Relaxed point defects in ZnZr8N4 (I4/m)

Each is one defect in a periodic cell, named by the atoms that it adds and removes. Nearby atoms may have rearranged, and its site needn't be the most stable one. Unless it was free, the lattice is the bulk crystal's, which may come from another functional.

One interstitial N atom (N21Zn5Zr40), relaxed in r2SCAN with the lattice free:
66
Lattice="-0.1172 11.1945 0 -5.6691 -5.5374 -8.2198 -0.2344 22.389 16.4396" pbc="T T T"
Zr -5.351 9.322 -4.954
N -4.009 2.107 -4.924
Zr -4.043 3.659 -3.304
Zr -3.656 7.183 -3.301
N -3.757 9.471 -3.267
Zr -4.1 0.484 -3.224
Zr -1.75 2.005 -1.638
N -3.993 2.186 -1.638
Zr -1.79 5.16 -1.638
N -2.157 7.374 -1.638
Zr -5.327 9.203 -1.638
Zr -2.209 9.649 -1.638
Zr -4.217 11.679 -0.052
N -1.788 3.543 0.001
Zr -3.656 7.183 0.025
Zr -0.551 7.501 -0.004
N -3.757 9.471 -0.009
Zn -0.118 11.194 0.018
Zr -4.16 14.854 0.028
Zr -1.786 5.154 1.646
Zr -2.241 9.647 1.631
Zr -1.86 13.198 1.636
N -4.127 13.302 1.648
N -2.155 7.375 1.654
Zr -5.351 9.322 1.678
Zr -0.553 7.527 3.266
N -3.75 9.475 3.289
Zn -0.118 11.194 3.261
Zr -4.118 11.695 3.298
N -1.895 14.742 3.296
Zr -4.161 14.846 3.308
Zr -3.781 18.397 3.312
Zr -2.249 9.667 4.918
Zr -1.861 13.191 4.916
N -4.116 13.307 4.942
Zr -5.47 20.544 4.947
Zr -1.804 16.366 4.996
N -2.265 18.573 4.952
Zn -0.118 11.194 6.582
N -1.912 14.664 6.582
Zr -4.154 14.845 6.582
N -0.176 16.791 6.582
Zr -3.812 18.396 6.582
Zr -0.695 18.841 6.582
N -3.865 20.671 6.582
Zr -4.232 22.885 6.582
Zr -1.861 13.191 8.248
Zr -1.804 16.366 8.168
N -2.265 18.573 8.211
Zr -5.47 20.544 8.216
Zr -2.366 20.862 8.245
N -4.233 24.501 8.221
Zr -3.781 18.397 9.851
Zr -0.67 18.722 9.897
N -3.867 20.669 9.874
Zn -0.235 22.388 9.902
Zr -4.236 22.89 9.865
N -2.012 25.937 9.867
Zr -4.278 26.041 9.856
N -2.272 18.57 11.509
Zr -2.358 20.842 11.532
Zr -1.978 24.393 11.528
Zr -2.02 27.543 11.518
Zn -0.235 22.388 13.145
Zr -0.668 18.695 13.167
N -2.023 25.932 13.162
